Relaxed structures: I-43d Bi4Si3O12(110) on F-43m AlAs(110)

2 cells of Bi4Si3O12(110) on 6 of AlAs(110), with [001] along [1-1-1]; the film is strained by −4.1% and −4.1% in the plane and +2.7% along its normal. The learned potential PET-MAD placed the film on the substrate, for up to three pairs of terminations. DFT then relaxed up to 6 Å on each side of the interface, with the rest of the substrate held and the rest of the film rigid, and the same atoms of each slab alone.

The interface (54 Al, 54 As, 40 Bi, 120 O and 30 Si atoms), relaxed in r2SCAN+rVV10:
298
Lattice="8.0146 5.6672 0 -8.0146 11.3344 0 0 0 50.4" pbc="T T F"
As -2.008 4.08 6.744
As 2 4.08 6.744
As -6.015 9.747 6.744
As -2.008 9.747 6.744
As 2 9.747 6.744
As -2.008 15.415 6.744
Al -0.003 5.238 7.424
Al 4.004 5.238 7.424
Al -4.011 10.906 7.424
Al -0.003 10.905 7.424
Al 4.004 10.905 7.424
Al -0.003 16.573 7.424
Al -2.003 2.849 8.866
Al 2.004 2.849 8.866
Al -6.01 8.516 8.866
Al -2.003 8.516 8.866
Al 2.004 8.516 8.866
Al -2.003 14.183 8.866
As -0.001 1.425 8.979
As -4.008 7.093 8.979
As -0.001 7.093 8.979
As 4.007 7.093 8.979
As -4.008 12.76 8.979
As -0.001 12.76 8.979
As -2.003 4.222 10.943
As 2.005 4.222 10.943
As -6.01 9.889 10.943
As -2.003 9.889 10.943
As 2.004 9.889 10.943
As -2.003 15.557 10.943
Al 0.002 5.652 10.982
Al 4.009 5.652 10.982
Al -4.006 11.32 10.982
Al 0.002 11.32 10.982
Al 4.009 11.32 10.982
Al 0.001 16.987 10.982
As 0 1.417 12.965
Al -2.004 2.834 12.965
Al 2.004 2.834 12.965
As -4.007 7.084 12.965
As 0 7.084 12.965
As 4.007 7.084 12.965
Al -6.011 8.501 12.965
Al -2.004 8.501 12.965
Al 2.004 8.501 12.965
As -4.007 12.751 12.965
As 0 12.751 12.965
Al -2.004 14.168 12.965
Al 0 0 14.969
As -2.004 4.25 14.969
As 2.004 4.25 14.969
As 6.011 4.25 14.969
Al -4.007 5.667 14.969
Al 0 5.667 14.969
Al 4.007 5.667 14.969
As -6.011 9.918 14.969
As -2.004 9.918 14.969
As 2.004 9.918 14.969
Al -4.007 11.334 14.969
Al 0 11.334 14.969
As 0 1.417 16.973
Al -2.004 2.834 16.973
Al 2.004 2.834 16.973
As -4.007 7.084 16.973
As 0 7.084 16.973
As 4.007 7.084 16.973
Al -6.011 8.501 16.973
Al -2.004 8.501 16.973
Al 2.004 8.501 16.973
As -4.007 12.751 16.973
As 0 12.751 16.973
Al -2.004 14.168 16.973
As -2.001 9.939 18.929
Al 0.04 11.312 18.931
Al 4.03 11.256 18.91
Al -4.028 11.362 18.93
Al -0.015 0.032 19.006
As -1.984 4.184 19.027
As 2.018 4.25 18.996
As 6.007 4.27 18.978
Al 0.024 5.628 18.963
As -6.011 9.937 18.95
As 2.025 9.851 19.029
Al 4.013 5.716 19.103
Al -1.909 8.355 20.79
As -4.096 12.94 20.831
As 0.033 12.879 20.844
As -3.979 7.075 20.865
As 0.083 7.019 20.981
Al -5.937 8.558 20.974
Al -2.035 14.261 21.046
As -0.01 1.335 21.083
Al 1.848 2.944 21.094
Al 2.105 8.411 21.07
Al 6.01 8.42 21.076
As 4.051 6.934 21.337
Al -4.146 10.997 22.144
Al 0.132 11.056 22.339
As -1.983 9.938 22.602
Al 4.017 11.061 22.561
Al 0.018 16.656 22.947
As -1.876 4.322 23.056
As -5.878 9.704 23.105
As 1.815 4.109 23.236
Al 0.134 5.901 23.18
As 2.039 9.832 23.166
As -1.95 15.199 23.243
Al 3.974 5.162 23.53
O -0.046 7.178 24.344
O 0.109 0.434 24.501
Bi 4.989 8.36 25.043
O 3.808 5.915 25.172
Bi -2.8 10.367 25.177
O -3.708 8.59 25.519
Si -0.289 7.911 25.757
O -0.985 9.412 25.758
Si 7.442 5.986 25.94
O 2.6 12.44 25.962
Bi 1.767 2.329 26.128
O 6.548 7.356 26.118
O 3.41 3.585 26.318
Bi 1.396 10.768 26.269
O -2.683 4.364 26.419
O 6.563 4.684 26.372
Si 3.11 5.159 26.467
O 1.116 8.314 26.533
O 1.495 5.495 26.578
Si -4.872 8.159 26.56
O -1.173 6.954 26.728
O -6.096 9.229 26.744
Bi -0.431 14.219 26.889
O -2.255 13.132 26.957
O 0.575 0.418 27.092
O -4.872 12.355 27.121
Bi -0.416 5.154 27.504
O -3.083 10.679 27.513
O 4.357 7.981 27.647
O 2.894 10.047 27.645
Si 4.455 9.59 27.719
Si -3.35 12.275 27.728
O 3.689 5.532 27.963
O 1.112 3.042 28.117
O -4.162 8.035 28.057
O 0.727 11.751 28.07
Bi 5.63 6.369 28.469
Bi 1.93 7.815 28.485
Bi -6.106 10.719 28.497
Bi -2.225 9.005 28.597
O -0.002 15.136 29.005
O -3.003 4.472 29.13
O 0.085 6.594 29.162
O -3.473 12.666 29.3
Si 0.497 2.407 29.495
O -1.109 2.599 29.543
O 0.796 9.374 29.455
Si 0.421 10.967 29.462
Bi 3.548 3.486 29.746
O -1.17 10.953 29.694
Bi 3.526 12.003 29.737
O 0.821 0.848 29.763
O 5.603 4.305 29.835
O -2.412 7.121 29.938
O -3.405 9.824 30.241
O 4.614 7.06 30.273
Si -0.975 6.58 30.431
Si -0.975 15.096 30.366
O 1.29 3.198 30.683
O 1.266 11.635 30.679
O -0.986 5.048 30.871
O -0.986 13.548 30.871
Bi -2.423 3.461 31.096
O 2.172 7.441 31.129
O -5.843 10.274 31.129
Bi -2.423 11.962 31.096
O 3.12 5.034 31.193
O -4.894 7.868 31.193
Si 3.522 6.588 31.365
Si -4.492 9.422 31.365
O -0.581 7.438 31.743
O 4.13 11.01 31.69
O -3.885 13.844 31.69
O -0.581 15.939 31.743
Bi 0.983 4.613 32.304
Bi 0.983 8.861 32.257
Bi -7.031 11.695 32.257
Bi 0.983 13.114 32.304
O -0.577 3.184 32.818
O -0.577 11.684 32.818
O 4.134 6.764 32.868
O -3.881 9.597 32.868
Si 3.52 10.833 33.192
Si -4.495 13.667 33.192
O 2.17 3.188 33.426
O 3.115 9.281 33.369
O 2.17 11.688 33.426
O -4.9 12.114 33.369
Bi 5.59 4.879 33.465
Bi -2.424 7.713 33.465
O 7.03 6.462 33.692
O -0.984 9.296 33.692
O 1.296 7.457 33.952
O -6.719 10.291 33.952
Si -1.014 2.346 34.14
Si -1.014 10.847 34.14
O -3.443 5.657 34.327
O -3.443 14.158 34.327
O 5.549 8.56 34.587
O -2.466 11.393 34.587
Bi 3.575 7.726 34.816
Bi -4.44 10.56 34.816
O 0.843 5.063 34.851
O -1.11 6.763 34.914
O 0.843 13.564 34.851
O -1.11 15.264 34.914
Si 0.489 6.622 35.086
Si 0.489 15.122 35.086
O 4.871 5.733 35.413
O -3.143 8.566 35.413
O -0.079 2.481 35.462
O -0.079 10.982 35.462
Bi 1.792 3.47 35.976
Bi -2.222 4.891 36.018
Bi 1.792 11.971 35.976
Bi -2.222 13.392 36.018
O 3.929 9.561 36.533
O -4.086 12.395 36.533
O 0.855 7.149 36.585
O 0.855 15.65 36.585
Si 4.5 5.208 36.911
Si -3.515 8.042 36.911
O 4.849 3.649 37.147
O 2.901 5.347 37.082
O -3.166 6.482 37.147
O -5.114 8.181 37.082
Bi -0.431 0.644 37.178
Bi -0.431 9.145 37.178
O 1.544 1.476 37.404
O 1.544 9.977 37.404
O 0.571 4.24 37.665
O 0.571 12.741 37.665
Si 2.982 9.416 37.826
Si -5.033 12.25 37.826
O 5.297 6.02 38.057
O -2.718 8.854 38.057
O 2.99 7.853 38.224
O -5.024 10.686 38.224
O -1.792 4.648 38.539
O -1.792 13.149 38.539
O -0.894 2.211 38.584
Bi 1.558 6.263 38.55
O -0.894 10.712 38.584
Bi 1.558 14.764 38.55
Si -0.481 3.743 38.804
Si -0.481 12.244 38.804
O 0.109 8.196 39.141
O 0.109 16.697 39.141
O 3.49 10.167 39.182
O -4.525 13.001 39.182
Bi 4.873 7.556 39.599
Bi -3.142 10.389 39.599
Bi -2.965 6.104 39.699
Bi -2.965 14.605 39.699
O 3.314 6.176 40.242
O -4.701 9.01 40.242
O 0.109 3.911 40.329
O 0.109 12.412 40.329
Si -0.394 8.187 40.701
Si -0.394 16.687 40.701
Bi 1.907 1.91 40.941
O 3.099 3.775 40.857
O 6.271 6.308 40.91
O -1.744 9.142 40.91
Bi 1.907 10.411 40.941
O 3.099 12.276 40.857
O -0.906 6.655 40.982
O -0.906 15.155 40.982
O -2.602 4.605 41.256
O -2.602 13.106 41.256
Si 3.067 5.233 41.578
Si -4.948 8.067 41.578
O 0.652 8.721 41.785
O -7.362 11.555 41.785
O 4.306 7.954 41.919
O -3.709 10.788 41.919
Bi -0.403 4.986 42.155
Bi -0.403 13.487 42.155
O 1.648 5.495 42.252
O 1.648 13.995 42.252
Si 4.593 9.501 42.485
Si -3.422 12.335 42.485
O 3.138 10.162 42.627
O -4.877 12.996 42.627
O 4.26 5.301 42.677
O -3.755 8.135 42.677
Bi 5.69 6.779 42.978
Bi -2.325 9.612 42.978
O -2.333 3.546 43.633
O -2.333 12.046 43.633

The strained slab of I-43d Bi4Si3O12(110) alone (40 Bi, 120 O and 30 Si atoms), relaxed in r2SCAN+rVV10:
190
Lattice="8.0146 5.6672 0 -8.0146 11.3344 0 0 0 33.6" pbc="T T F"
O 7.538 6.283 7.301
O -0.479 9.139 7.311
Bi 5.42 7.141 7.948
Bi -2.612 9.984 7.957
O 3.603 6.173 8.207
O -4.431 9.016 8.221
O -0.374 6.457 8.292
O -0.37 14.944 8.301
Si -0.442 8.051 8.497
Si -0.434 16.539 8.497
Bi 1.741 2.057 8.831
Bi 1.734 10.555 8.826
O 3.083 3.664 8.971
O 3.074 12.165 8.963
O -2.456 4.603 9.189
O 6.09 5.518 9.164
O -1.936 8.354 9.16
O -2.446 13.07 9.171
Si 3.129 5.2 9.419
Si -4.894 8.029 9.425
O 0.675 8.545 9.611
O -7.327 11.372 9.603
O 1.679 5.743 9.932
Bi -0.455 5.237 9.999
O 3.109 9.466 9.991
O -4.904 12.312 10.003
Bi -0.46 13.732 10.012
O 1.672 14.228 9.955
O 5.168 7.868 10.053
O -2.867 10.691 10.066
Si 4.728 9.445 10.27
Si -3.284 12.275 10.27
O 0.821 2.879 10.581
O 0.814 11.38 10.578
O 3.965 5.335 10.842
O -4.049 8.157 10.843
Bi 1.903 7.722 11.251
Bi -6.111 10.553 11.253
Bi 5.892 6.188 11.385
Bi -2.125 9.015 11.385
O -0.096 6.809 11.775
O 4.898 9.92 11.822
O -3.099 12.765 11.815
O -0.095 15.316 11.778
Si 0.523 2.404 12.129
Si 0.521 10.905 12.128
O 1.002 0.88 12.378
O -1.055 2.507 12.385
Bi 3.576 3.477 12.421
Bi -4.441 6.308 12.422
O 1.006 9.384 12.379
O -1.057 11.002 12.388
O 5.556 4.268 12.726
O -2.459 7.099 12.727
O 4.605 7.093 12.946
O -3.411 9.926 12.944
Si -0.989 6.583 13.134
Si -0.989 15.085 13.134
O 1.316 3.312 13.219
O 1.312 11.816 13.216
O -0.954 5.043 13.563
O -0.954 13.544 13.563
Bi -2.391 3.457 13.788
O 2.204 7.436 13.821
O -5.811 10.27 13.821
Bi -2.391 11.958 13.788
O 3.152 5.03 13.885
O -4.862 7.864 13.885
Si 3.554 6.584 14.057
Si -4.46 9.417 14.057
O -0.549 7.434 14.435
O 4.162 11.006 14.382
O -3.853 13.839 14.382
O -0.549 15.935 14.435
Bi 1.015 8.857 14.949
Bi -6.999 11.69 14.949
Bi 1.015 4.609 14.996
Bi 1.015 13.109 14.996
O -0.545 3.18 15.51
O -0.545 11.68 15.51
O 4.166 6.76 15.56
O -3.849 9.593 15.56
Si 3.552 10.829 15.884
Si -4.463 13.663 15.884
O 2.202 3.183 16.119
O 3.147 9.276 16.061
O 2.202 11.684 16.119
O -4.868 12.11 16.061
Bi 5.622 4.875 16.157
Bi -2.392 7.708 16.157
O 7.062 6.458 16.384
O -0.952 9.291 16.384
O 1.328 7.453 16.644
O -6.686 10.286 16.644
Si -0.982 2.342 16.832
Si -0.982 10.843 16.832
O -3.411 5.653 17.019
O -3.411 14.153 17.019
O 5.581 8.556 17.28
O -2.434 11.389 17.28
O 0.875 5.059 17.543
Bi 3.607 7.722 17.508
Bi -4.408 10.556 17.508
O 0.875 13.56 17.543
O -1.078 6.759 17.606
O -1.077 15.26 17.606
Si 0.521 6.617 17.778
Si 0.521 15.118 17.778
O 4.903 5.728 18.105
O -3.112 8.562 18.105
O -0.047 2.477 18.154
O -0.047 10.978 18.154
Bi 1.824 3.466 18.668
Bi -2.19 4.887 18.71
Bi 1.824 11.966 18.668
Bi -2.19 13.388 18.71
O 3.961 9.557 19.225
O -4.054 12.391 19.225
O 0.886 7.145 19.277
O 0.886 15.646 19.277
Si 4.532 5.204 19.603
Si -3.483 8.037 19.603
O 4.881 3.645 19.839
O 2.933 5.343 19.774
O -3.134 6.478 19.839
O -5.082 8.176 19.774
Bi -0.399 0.64 19.871
Bi -0.399 9.141 19.871
O 1.576 1.472 20.096
O 1.576 9.973 20.096
O 0.603 4.236 20.357
O 0.603 12.737 20.357
Si 3.014 9.412 20.518
Si -5.001 12.246 20.518
O 5.329 6.016 20.749
O -2.686 8.85 20.749
O 3.023 7.848 20.916
O -4.992 10.682 20.916
O -1.76 4.644 21.231
Bi 1.59 6.259 21.242
Bi -6.425 9.092 21.242
O -1.76 13.145 21.231
O -0.862 2.207 21.276
O -0.862 10.708 21.276
Si -0.449 3.739 21.497
Si -0.448 12.24 21.497
O 0.141 8.192 21.833
O 0.141 16.692 21.833
O 3.522 10.163 21.874
O -4.493 12.997 21.874
Bi 4.905 7.552 22.292
Bi -3.11 10.385 22.292
Bi -2.933 6.1 22.391
Bi -2.933 14.6 22.391
O 3.346 6.172 22.934
O -4.669 9.006 22.934
O 0.141 3.907 23.021
O 0.141 12.408 23.021
Si -0.362 8.182 23.393
Si -0.362 16.683 23.393
O 3.131 3.77 23.549
O 3.131 12.271 23.549
Bi 1.939 1.906 23.633
O 6.303 6.304 23.602
O -1.712 9.138 23.602
Bi 1.939 10.406 23.633
O -0.874 6.65 23.674
O -0.874 15.151 23.674
O -2.57 4.601 23.948
O -2.57 13.102 23.948
Si 3.099 5.229 24.271
Si -4.916 8.062 24.271
O 0.684 8.717 24.477
O -7.33 11.551 24.477
O 4.338 7.95 24.611
O -3.677 10.784 24.611
Bi -0.371 4.982 24.847
Bi -0.371 13.483 24.847
O 1.68 5.49 24.944
O 1.68 13.991 24.944
Si 4.625 9.497 25.177
Si -3.39 12.331 25.177
O 3.17 10.158 25.319
O -4.845 12.992 25.319
O 4.292 5.297 25.369
O -3.723 8.13 25.369
Bi 5.722 6.774 25.67
Bi -2.292 9.608 25.67
O -2.301 3.542 26.325
O -2.301 12.042 26.325
